Relaxed structures: I4/mcm Mo2B(101) on Im-3m W(100)

3 cells of Mo2B(101) on 6 of W(100), with [1-1-1] along [01-1]; the film is strained by +3.2% and −4.2% in the plane and +0.4% along its normal. The learned potential PET-MAD placed the film on the substrate, for up to three pairs of terminations. DFT then relaxed up to 6 Å on each side of the interface, with the rest of the substrate held and the rest of the film rigid, and the same atoms of each slab alone.

The interface (21 B, 42 Mo and 48 W atoms), relaxed in r2SCAN+rVV10:
111
Lattice="3.1589 3.1589 0 -9.4765 9.4765 0 0 0 38.4" pbc="T T F"
W -1.573 1.579 7.358
W -4.732 4.738 7.358
W -1.573 4.738 7.358
W -7.891 7.897 7.358
W -4.732 7.897 7.358
W -7.891 11.056 7.358
W -3.156 3.159 8.753
W 0.002 3.159 8.753
W -6.315 6.318 8.753
W -3.156 6.318 8.753
W -9.474 9.477 8.753
W -6.315 9.477 8.753
W -1.579 1.579 10.404
W 1.58 1.579 10.404
W -4.738 4.738 10.404
W -1.579 4.738 10.404
W -7.897 7.897 10.404
W -4.738 7.897 10.404
W 0 0 11.947
W -3.159 3.159 11.947
W 0 3.159 11.947
W -6.318 6.318 11.947
W -3.159 6.318 11.947
W -6.318 9.477 11.947
W -1.582 4.738 13.532
W 1.57 4.724 13.533
W -4.73 4.753 13.546
W -4.728 7.912 13.541
W -7.906 11.042 13.541
W -7.895 7.897 13.553
W -0.027 3.129 15.111
W -0.007 6.313 15.09
W -6.29 6.355 15.109
W -3.136 6.351 15.107
W -6.317 9.476 15.134
W -6.34 12.607 15.108
W -1.592 4.725 16.673
W 1.529 4.682 16.667
W -4.68 4.796 16.704
W -7.9 7.901 16.744
W -4.664 7.974 16.7
W -7.941 11 16.702
W 3.049 3.063 18.226
W -0.066 6.295 18.187
W -6.14 6.48 18.21
W -0.112 3.037 18.257
W -3.023 6.423 18.282
W -6.343 9.444 18.363
Mo -1.675 4.555 19.825
Mo 1.233 4.601 19.819
Mo -4.27 8.177 19.84
Mo -8.051 10.864 19.863
Mo -4.442 5.261 20.176
Mo -5.009 10.979 20.187
B -6.041 6.953 20.432
B 2.884 3.126 20.495
B -0.319 6.27 20.465
Mo -2.35 6.641 21.662
Mo -6.266 8.948 21.663
B -0.57 5.1 21.779
B -4.694 7.152 21.788
B -8.52 9.557 21.812
Mo -0.581 1.792 21.892
Mo -2.379 3.746 22.331
Mo -3.413 9.161 22.326
Mo -7.302 11.53 22.34
Mo 0.349 3.757 23.435
Mo -4.07 5.587 23.424
Mo -4.982 10.944 23.449
B -2.814 7.541 23.92
B -6.888 9.721 23.927
B -1.489 2.401 24.015
Mo -1.075 6.008 24.029
Mo -5.2 8.101 24.044
Mo 0.212 0.798 24.076
B -0.354 2.537 25.449
Mo -2.12 4.113 25.351
B -4.566 4.642 25.449
Mo -3.173 9.378 25.351
B -5.619 9.907 25.449
Mo -7.385 11.484 25.351
Mo 0.912 4.448 25.933
Mo -3.3 6.554 25.933
Mo -7.512 8.66 25.933
Mo 0.238 0.882 27.071
Mo -0.815 6.147 27.071
Mo -5.027 8.253 27.071
B 1.5 2.782 27.572
B -2.712 4.888 27.572
B -6.924 6.994 27.572
Mo -0.954 3.306 27.658
Mo -5.166 5.412 27.658
Mo -6.219 10.676 27.658
Mo 1.025 4.573 28.943
Mo -3.187 6.679 28.943
Mo -7.399 8.785 28.943
B 2.768 2.978 29.022
B -1.444 5.084 29.022
B -5.656 7.19 29.022
Mo 0.845 1.75 29.595
Mo -3.367 3.856 29.595
Mo -4.42 9.121 29.595
Mo -0.862 3.495 30.661
Mo -5.074 5.601 30.661
Mo -6.127 10.865 30.661
Mo 2.192 3.881 31.127
B 0.432 5.337 31.12
Mo -2.02 5.987 31.127
B -3.78 7.443 31.12
Mo -6.232 8.093 31.127
B -7.992 9.549 31.12

The strained slab of I4/mcm Mo2B(101) alone (21 B and 42 Mo atoms), relaxed in r2SCAN+rVV10:
63
Lattice="3.1589 3.1589 0 -9.4765 9.4765 0 0 0 25.6" pbc="T T F"
Mo -2.867 3.232 7.239
Mo -3.92 8.497 7.239
Mo -8.132 10.603 7.239
B 2.626 3.01 7.568
B -1.586 5.115 7.568
B -5.798 7.221 7.568
Mo 0.145 3.564 7.729
Mo -4.067 5.669 7.729
Mo -5.12 10.934 7.729
Mo -1.027 1.646 8.898
Mo -2.08 6.911 8.898
Mo -6.292 9.017 8.898
B -0.369 5.307 9.085
B -4.581 7.413 9.084
B -8.792 9.519 9.085
Mo 1.968 1.971 9.524
Mo -2.244 4.077 9.524
Mo -3.297 9.341 9.524
Mo 0.197 3.656 10.685
Mo -4.015 5.762 10.685
Mo -5.068 11.027 10.685
B -1.69 2.423 11.157
B -2.743 7.688 11.157
B -6.955 9.793 11.157
Mo 0.058 0.853 11.263
Mo -0.995 6.118 11.263
Mo -5.207 8.224 11.263
Mo 2.042 2.092 12.565
Mo -2.17 4.198 12.565
Mo -3.222 9.463 12.565
B -0.404 2.621 12.663
B -4.615 4.727 12.663
B -5.668 9.992 12.663
Mo 0.862 4.533 13.146
Mo -3.35 6.639 13.146
Mo -7.562 8.745 13.146
Mo 0.189 0.967 14.285
Mo -0.864 6.232 14.285
Mo -5.076 8.338 14.285
B 1.45 2.867 14.786
B -2.762 4.973 14.786
B -6.973 7.079 14.786
Mo -1.004 3.39 14.872
Mo -5.216 5.496 14.872
Mo -6.269 10.761 14.872
B 2.718 3.063 16.235
Mo 0.975 4.658 16.157
B -1.494 5.169 16.235
Mo -3.236 6.763 16.157
B -5.706 7.275 16.235
Mo -7.448 8.869 16.157
Mo 0.795 1.835 16.809
Mo -3.417 3.941 16.809
Mo -4.47 9.206 16.809
Mo -0.912 3.579 17.875
Mo -5.124 5.685 17.875
Mo -6.177 10.95 17.875
Mo 2.142 3.966 18.341
B 0.382 5.422 18.333
Mo -2.07 6.072 18.341
B -3.829 7.528 18.333
Mo -6.281 8.178 18.341
B -8.041 9.634 18.333
